Relaxed structures from a DFT study of these cases, among others:
- tricarbonyl(1,3-cyclohexadiene)ruthenium adsorbed on a full inhibitor layer of ethanol (bound by EtOH → C2H5O* + ½ H2; 5.7 per nm²) on bare Ru(0001)
- the reaction Ru(chd)(CO)3 → Ru(chd)(CO)2* + CO* (Ru(chd)(CO)3 = tricarbonyl(1,3-cyclohexadiene)ruthenium) at a full inhibitor layer of ethanol (bound by EtOH → C2H5O* + ½ H2; 5.7 per nm²) on bare Ru(0001)
- the reaction Ru(chd)(CO)3 → C9H7O3Ru* + H* (by C-H scission; Ru(chd)(CO)3 = tricarbonyl(1,3-cyclohexadiene)ruthenium) at a full inhibitor layer of ethanol (bound by EtOH → C2H5O* + ½ H2; 5.7 per nm²) on bare Ru(0001)
- the reaction [C2H5O]* + Ru(chd)(CO)3 → [C2H5O]Ru(chd)(CO)2* + CO (Ru(chd)(CO)3 = tricarbonyl(1,3-cyclohexadiene)ruthenium) at a full inhibitor layer of ethanol (bound by EtOH → C2H5O* + ½ H2; 5.7 per nm²) on bare Ru(0001)
- tricarbonyl(1,3-cyclohexadiene)ruthenium adsorbed on a full inhibitor layer of ethanol (bound by EtOH → C2H5O* + ½ H2; 5.7 per nm²), less one molecule per cell, on bare Ru(0001)
- the reaction Ru(chd)(CO)3 → C9H7O3Ru* + H* (by C-H scission; Ru(chd)(CO)3 = tricarbonyl(1,3-cyclohexadiene)ruthenium) at a full inhibitor layer of ethanol (bound by EtOH → C2H5O* + ½ H2; 5.7 per nm²), less one molecule per cell, on bare Ru(0001)
- the reaction Ru(chd)(CO)3 → Ru(chd)(CO)2* + CO* (Ru(chd)(CO)3 = tricarbonyl(1,3-cyclohexadiene)ruthenium) at a full inhibitor layer of ethanol (bound by EtOH → C2H5O* + ½ H2; 5.7 per nm²), less one molecule per cell, on bare Ru(0001)
- the reaction Ru(chd)(CO)3 → Ru(chd)(CO)3* (between the inhibitors; Ru(chd)(CO)3 = tricarbonyl(1,3-cyclohexadiene)ruthenium) at a full inhibitor layer of ethanol (bound by EtOH → C2H5O* + ½ H2; 5.7 per nm²), less one molecule per cell, on bare Ru(0001)

They can include metastable forms and reference structures, such as a clean host or a free molecule. Learned potentials proposed many of the starting structures, and made any amorphous part.

A slab (C24H48O10Ru101), relaxed in r2SCAN+rVV10 with the first 50 atoms held:
183
Lattice="13.485 0 0 -6.7425 11.6784 0 0 0 30" pbc="T T F"
Ru 0 1.557 6
Ru 2.697 1.557 6
Ru 5.394 1.557 6
Ru 8.091 1.557 6
Ru 10.788 1.557 6
Ru -1.349 3.893 6
Ru 1.348 3.893 6
Ru 4.045 3.893 6
Ru 6.742 3.893 6
Ru 9.439 3.893 6
Ru -2.697 6.229 6
Ru 0 6.229 6
Ru 2.697 6.229 6
Ru 5.394 6.229 6
Ru 8.091 6.229 6
Ru -4.046 8.564 6
Ru -1.349 8.564 6
Ru 1.348 8.564 6
Ru 4.045 8.564 6
Ru 6.742 8.564 6
Ru -5.394 10.9 6
Ru -2.697 10.9 6
Ru 0 10.9 6
Ru 2.697 10.9 6
Ru 5.394 10.9 6
Ru 1.348 0.779 8.126
Ru 4.045 0.779 8.126
Ru 6.742 0.779 8.126
Ru 9.439 0.779 8.126
Ru 12.136 0.779 8.126
Ru 0 3.114 8.126
Ru 2.697 3.114 8.126
Ru 5.394 3.114 8.126
Ru 8.091 3.114 8.126
Ru 10.788 3.114 8.126
Ru -1.349 5.45 8.126
Ru 1.348 5.45 8.126
Ru 4.045 5.45 8.126
Ru 6.742 5.45 8.126
Ru 9.439 5.45 8.126
Ru -2.697 7.786 8.126
Ru 0 7.786 8.126
Ru 2.697 7.786 8.126
Ru 5.394 7.786 8.126
Ru 8.091 7.786 8.126
Ru -4.046 10.121 8.126
Ru -1.349 10.121 8.126
Ru 1.348 10.121 8.126
Ru 4.045 10.121 8.126
Ru 6.742 10.121 8.126
Ru 0.015 1.549 10.235
Ru 10.775 1.548 10.235
Ru 2.692 1.552 10.25
Ru 1.347 3.888 10.241
Ru 4.058 3.896 10.246
Ru 6.725 3.901 10.239
Ru -0.008 6.225 10.245
Ru 8.095 6.233 10.239
Ru -4.047 8.562 10.234
Ru 1.347 8.559 10.248
Ru 2.701 10.89 10.213
Ru 8.102 1.547 10.267
Ru 5.39 1.562 10.257
Ru -1.349 3.914 10.259
Ru 9.454 3.896 10.255
Ru -2.685 6.223 10.273
Ru 2.701 6.239 10.252
Ru 5.394 6.234 10.286
Ru -1.339 8.57 10.254
Ru 4.036 8.578 10.273
Ru 6.731 8.572 10.25
Ru -5.397 10.907 10.262
Ru -2.698 10.895 10.254
Ru 0.004 10.91 10.253
Ru 5.38 10.883 10.258
Ru 1.373 0.779 12.337
Ru 4.021 0.778 12.28
Ru 12.143 0.816 12.274
Ru 6.706 0.855 12.333
Ru -0.035 3.084 12.29
Ru 2.717 3.145 12.289
Ru 5.432 3.062 12.326
Ru 10.851 3.103 12.309
Ru 8.12 3.163 12.277
Ru 1.404 5.424 12.29
Ru 9.417 5.434 12.3
Ru -1.325 5.505 12.349
Ru 4.036 5.456 12.318
Ru 6.792 5.46 12.312
Ru 0.011 7.716 12.31
Ru -2.743 7.845 12.297
Ru 2.709 7.801 12.304
Ru 5.395 7.779 12.309
Ru 8.047 7.806 12.268
Ru -4.039 10.045 12.321
Ru -1.321 10.149 12.307
Ru 1.337 10.076 12.319
Ru 6.747 10.124 12.276
Ru 9.446 0.777 12.356
Ru 4.082 10.085 12.478
O -1.304 2.271 13.839
O 2.627 4.589 13.85
O 8.125 4.777 13.868
O 6.281 2.186 14.036
O -0.445 6.479 14.016
O -3.315 8.913 14.042
C 0.527 10.465 14.143
O 1.404 0.904 14.322
H 3.454 0.614 14.419
C 9.233 0.972 14.358
H 5.677 8.575 14.505
O -0.63 10.309 14.519
O 4.493 10.276 14.511
Ru 2.408 10.646 14.566
H 8.261 8.446 14.716
H -4.016 7.159 14.859
H -4.268 10.917 14.883
C 2.5 0.334 14.952
H -1.345 8.024 15.043
C -4.166 8.238 14.966
O 9.161 1.891 15.108
H 4.521 2.231 15.104
H 5.453 0.733 15.243
C 5.534 1.824 15.203
C 2.165 4.471 15.202
C -1.09 6.973 15.197
C 5.24 9.31 15.219
C -1.234 2.165 15.27
C 8.129 4.886 15.293
H 1.264 5.079 15.289
H -2.024 6.417 15.342
H 7.025 10.502 15.265
H 1.888 3.424 15.366
H 6.038 5.358 15.376
H 7.083 6.772 15.406
H -0.209 1.874 15.508
H -0.982 4.273 15.478
H 11.578 1.36 15.576
H 10.826 3.72 15.645
H 9.093 5.306 15.603
H 8.065 3.875 15.691
C 6.981 5.747 15.766
C -1.62 3.485 15.882
H 3.543 5.955 15.896
H 4.581 8.732 15.872
C 6.351 10.005 15.971
H 4.107 4.292 16.118
C 3.231 4.941 16.159
H 0.819 7.156 16.166
H 0.822 9.252 16.229
C 2.603 0.757 16.406
C -0.19 6.819 16.408
C -3.88 8.649 16.398
H 2.709 1.839 16.504
C 6.16 2.336 16.484
C 1.768 9.718 16.478
H 0.817 11.659 16.479
H 7.205 2.035 16.557
H 6.105 3.421 16.554
H -2.82 8.523 16.621
H 6.921 9.297 16.577
H -4.146 9.688 16.584
H 5.933 10.775 16.623
C 1.744 11.12 16.63
H -0.137 5.787 16.755
H 3.464 0.281 16.881
H 1.698 0.452 16.939
H 6.936 5.758 16.859
H 3.008 7.988 16.898
H -1.502 3.454 16.969
H -4.455 8.019 17.083
H 2.849 4.946 17.183
H -0.566 7.433 17.232
H 5.616 1.916 17.335
C 2.602 8.865 17.412
C 9.501 0.09 17.452
H 9.515 1.174 17.473
H 4.702 9.277 17.847
H 1.879 8.452 18.128
C 3.714 9.582 18.205
C 3.645 11.075 18.178
H 4.372 11.607 18.785
H 3.691 9.244 19.248
